Relaxed surfaces of MoB2O6 (Pmn21)

Miller indices refer to the conventional cell with roughly a = 13.8 Å, b = 3.8 Å, c = 4.3 Å. A slab's termination, or an adsorbate's site, needn't be the most stable one. Unless it was free, the lattice is the bulk crystal's, which may come from another functional.

A (010) slab (12 B, 6 Mo and 36 O atoms), relaxed in r2SCAN:
54
Lattice="4.2886 0 0 0 13.2568 0 0 0 28.8467" pbc="T T F"
O 4.076 0 7.089
Mo 0.027 0 8.743
O 1.725 0 8.935
O 3.872 1.811 9.213
O 3.872 11.446 9.213
B 0.08 2.787 9.985
B 0.08 10.47 9.985
O 1.436 2.878 10.19
O 1.436 10.379 10.19
O 3.589 3.765 10.569
B 2.241 3.86 10.633
B 2.241 9.397 10.633
O 3.589 9.491 10.569
O 4.038 0 11.162
O 1.727 5.039 11.174
O 1.727 8.218 11.174
O 3.909 6.628 11.893
Mo 2.22 6.628 11.982
Mo 4.277 0 12.85
O 1.676 0 13.027
O 3.815 1.804 13.248
O 3.815 11.453 13.248
O 1.875 6.628 13.667
B 0.007 2.804 14.033
B 0.007 10.452 14.033
O 1.361 2.886 14.216
O 1.361 10.371 14.216
O 3.505 3.743 14.631
O 3.505 9.514 14.631
B 2.152 3.824 14.814
B 2.152 9.433 14.814
O 4.019 0 15.179
O 1.671 4.825 15.599
O 1.671 8.432 15.599
O 3.821 6.628 15.819
Mo 2.133 6.628 15.997
Mo 0.076 0 16.865
O 1.765 0 16.953
O 3.871 1.59 17.673
O 1.894 6.628 17.685
O 3.871 11.667 17.673
B 0.097 2.768 18.213
B 0.097 10.489 18.213
O 1.445 2.863 18.278
O 1.445 10.394 18.278
O 3.58 3.751 18.657
O 3.58 9.506 18.657
B 2.224 3.842 18.862
B 2.224 9.415 18.862
O 1.727 4.817 19.634
O 1.727 8.44 19.634
O 3.869 6.628 19.912
Mo 2.171 6.628 20.103
O 1.932 6.628 21.757

A (210) slab (16 B, 8 Mo and 48 O atoms), relaxed in r2SCAN with the first 32 atoms held:
72
Lattice="4.2886 0 0 0 15.3645 0 0 0 27.7606" pbc="T T F"
B 0.068 14.062 11.619
O 3.852 3.038 11.755
O 1.413 13.974 11.839
Mo 2.167 2.98 11.853
O 3.883 8.511 11.932
O 3.557 6.138 12.101
B 0.068 7.242 12.124
B 2.213 5.989 12.286
O 1.413 7.093 12.308
O 1.739 4.72 12.478
Mo 0.023 10.251 12.556
O 3.557 14.621 12.571
O 1.708 10.193 12.655
B 2.213 14.534 12.791
O 1.869 2.113 13.334
O 3.883 11.646 13.769
O 1.739 14.986 13.991
O 4.013 9.155 14.427
B 0.068 12.099 14.97
O 3.852 1.075 15.106
Mo 2.167 1.017 15.204
O 1.413 12.011 15.19
O 3.883 6.547 15.283
O 3.557 4.175 15.452
B 0.068 5.279 15.475
B 2.213 4.026 15.636
O 1.413 5.13 15.659
O 1.739 2.757 15.829
Mo 0.023 8.288 15.907
O 3.557 12.658 15.921
O 1.708 8.23 16.005
B 2.213 12.571 16.142
O 1.916 3.741 7.132
O 3.994 12.96 7.855
O 1.77 6.48 8.435
Mo 2.248 4.627 8.523
B 2.298 7.711 8.528
O 3.658 7.877 8.543
O 3.96 10.253 8.496
O 3.954 4.72 8.606
O 1.52 8.844 8.62
B 0.17 8.963 8.557
Mo 0.032 11.941 9.15
O 1.301 15.133 9.102
O 3.431 0.645 9.308
O 1.731 11.961 9.326
B 0.013 15.027 9.475
B 2.129 0.632 9.769
O 1.797 3.74 10.061
O 3.944 13.855 10.288
O 1.755 1.307 10.864
O 3.962 11.223 11.116
O 1.818 0.045 16.645
O 3.9 9.961 16.897
O 1.8 12.777 17.472
O 3.941 7.528 17.7
B 4.274 10.636 17.992
B 2.157 11.606 18.286
O 3.875 14.671 18.434
O 1.287 10.623 18.452
Mo 2.177 14.692 18.611
O 3.445 11.5 18.659
O 3.665 2.424 19.141
B 2.315 2.305 19.203
O 1.514 3.391 19.217
B 0.154 3.556 19.232
O 1.81 6.548 19.154
Mo 0.104 6.641 19.238
O 1.815 1.015 19.264
O 3.914 4.787 19.325
O 1.85 13.673 19.906
O 4.06 7.527 20.629
